Relaxed structures: P63/mmc Nb2GaC(0001) on R-3m Bi2Te2Se(0001)

7 cells of Nb2GaC(0001) on 4 of Bi2Te2Se(0001), with [41-50] along [1-210]; the film is strained by +4.1% and +4.1% in the plane and −4.3% along its normal. The learned potential PET-MAD placed the film on the substrate, for up to three pairs of terminations. DFT then relaxed up to 6 Å on each side of the interface, with the rest of the substrate held and the rest of the film rigid, and the same atoms of each slab alone.

The interface (24 Bi, 14 C, 14 Ga, 28 Nb, 12 Se and 24 Te atoms), relaxed in r2SCAN+rVV10:
116
Lattice="8.6126 0 0 -4.3063 7.4588 0 0 0 56" pbc="T T F"
Te 0.008 0.005 7.228
Te 4.315 0.005 7.228
Te -2.145 3.734 7.228
Te 2.162 3.734 7.228
Bi 2.159 1.248 8.983
Bi 6.466 1.248 8.983
Bi 0.006 4.977 8.983
Bi 4.313 4.977 8.983
Se 0.005 2.49 10.834
Se 4.311 2.49 10.834
Se -2.148 6.219 10.834
Se 2.158 6.219 10.834
Bi 0 0 12.67
Bi 4.306 0 12.67
Bi -2.153 3.729 12.67
Bi 2.153 3.729 12.67
Te 2.153 1.243 14.429
Te 6.46 1.243 14.429
Te 0 4.973 14.429
Te 4.306 4.973 14.429
Te 0 2.486 17.533
Te 4.306 2.486 17.533
Te -2.153 6.216 17.533
Te 2.153 6.216 17.533
Bi 0 0 19.292
Bi 4.306 0 19.292
Bi -2.153 3.729 19.292
Bi 2.153 3.729 19.292
Se 2.153 1.243 21.139
Se 6.46 1.243 21.139
Se 0 4.973 21.139
Se 4.306 4.973 21.139
Bi 0 2.486 22.985
Bi 4.306 2.486 22.985
Bi -2.153 6.216 22.985
Bi 2.153 6.216 22.985
Te 0 0 24.744
Te 4.306 0 24.744
Te -2.153 3.729 24.744
Te 2.153 3.729 24.744
Te 2.153 1.243 27.848
Te 6.46 1.243 27.848
Te 0 4.973 27.848
Te 4.306 4.973 27.848
Bi 0 2.486 29.607
Bi 4.306 2.486 29.607
Bi -2.153 6.216 29.607
Bi 2.153 6.216 29.607
Se 0.096 0.022 31.375
Se -2.109 3.776 31.476
Se 2.001 3.794 31.51
Se 0.008 7.359 31.576
Bi -0.135 4.922 32.988
Bi 6.598 0.688 33.179
Bi 3.769 5.473 33.45
Bi -2.329 6.423 35.388
Te 5.608 3.433 35.739
Te 1.965 4.163 35.695
Te 4.938 0.134 35.794
Te -0.261 1.288 35.798
Nb 6.337 1.62 37.824
Nb 0.814 2.711 37.915
Nb 3.807 3.717 37.906
Nb -1.738 4.799 37.916
Nb 1.384 5.871 37.873
Nb 4.498 6.965 37.917
Nb 3.234 0.506 37.953
C 4.459 1.964 39.026
C -1.047 3.036 39.027
C 5.072 5.141 39.026
C -0.457 6.228 39.043
C 2.626 7.275 39.019
C 1.377 0.897 39.051
C 2.011 4.105 39.122
Nb 5.1 0.208 40.195
Nb -0.468 1.251 40.201
Nb 2.62 2.306 40.227
Nb 5.715 3.359 40.197
Nb 0.156 4.467 40.204
Nb 3.251 5.506 40.208
Nb -2.304 6.565 40.23
Ga 3.235 0.542 42.301
Ga 6.311 1.608 42.301
Ga 0.775 2.673 42.301
Ga 3.85 3.739 42.301
Ga -1.686 4.804 42.301
Ga 1.39 5.87 42.301
Ga 4.466 6.935 42.301
Nb 5.08 0.185 44.378
Nb -0.457 1.25 44.378
Nb 2.619 2.316 44.378
Nb 5.695 3.381 44.378
Nb 0.159 4.447 44.378
Nb 3.235 5.512 44.378
Nb -2.302 6.578 44.378
C 1.389 0.894 45.54
C 4.465 1.96 45.54
C -1.072 3.025 45.54
C 2.004 4.091 45.54
C 5.08 5.156 45.54
C -0.457 6.222 45.54
C 2.619 7.287 45.54
Nb 3.236 0.54 46.706
Nb 6.312 1.605 46.706
Nb 0.775 2.671 46.706
Nb 3.851 3.736 46.706
Nb -1.685 4.802 46.706
Nb 1.39 5.868 46.706
Nb 4.466 6.933 46.706
Ga 5.087 0.19 48.764
Ga -0.45 1.256 48.764
Ga 2.626 2.321 48.764
Ga 5.702 3.387 48.764
Ga 0.165 4.452 48.764
Ga 3.241 5.518 48.764
Ga -2.296 6.583 48.764

The strained slab of P63/mmc Nb2GaC(0001) alone (14 C, 14 Ga and 28 Nb atoms), relaxed in r2SCAN+rVV10:
56
Lattice="8.6126 0 0 -4.3063 7.4588 0 0 0 24" pbc="T T F"
Nb 3.221 0.543 6.592
Nb 6.297 1.608 6.592
Nb 0.76 2.674 6.592
Nb 3.836 3.74 6.592
Nb -1.701 4.805 6.592
Nb 1.375 5.871 6.592
Nb 4.451 6.936 6.592
C 1.383 0.891 7.666
C 4.459 1.956 7.666
C -1.077 3.022 7.666
C 1.998 4.088 7.666
C 5.075 5.153 7.666
C -0.462 6.219 7.666
C 2.614 7.284 7.666
Nb 5.081 0.176 8.85
Nb -0.456 1.241 8.85
Nb 2.62 2.307 8.85
Nb 5.696 3.372 8.85
Nb 0.159 4.438 8.85
Nb 3.235 5.503 8.85
Nb -2.301 6.569 8.85
Ga 3.226 0.533 10.943
Ga 6.301 1.598 10.943
Ga 0.765 2.664 10.943
Ga 3.841 3.729 10.943
Ga -1.696 4.795 10.943
Ga 1.38 5.86 10.943
Ga 4.456 6.926 10.943
Nb 5.07 0.175 13.021
Nb -0.466 1.241 13.021
Nb 2.61 2.306 13.021
Nb 5.686 3.372 13.021
Nb 0.149 4.437 13.021
Nb 3.225 5.503 13.021
Nb -2.312 6.568 13.021
C 1.379 0.885 14.183
C 4.455 1.95 14.183
C -1.081 3.016 14.183
C 1.995 4.081 14.183
C 5.07 5.147 14.183
C -0.466 6.212 14.183
C 2.61 7.278 14.183
Nb 3.226 0.53 15.348
Nb 6.302 1.596 15.348
Nb 0.766 2.662 15.348
Nb 3.842 3.727 15.348
Nb -1.695 4.792 15.348
Nb 1.381 5.858 15.348
Nb 4.457 6.924 15.348
Ga 5.077 0.181 17.406
Ga -0.46 1.246 17.406
Ga 2.616 2.312 17.406
Ga 5.692 3.377 17.406
Ga 0.156 4.443 17.406
Ga 3.231 5.508 17.406
Ga -2.305 6.574 17.406
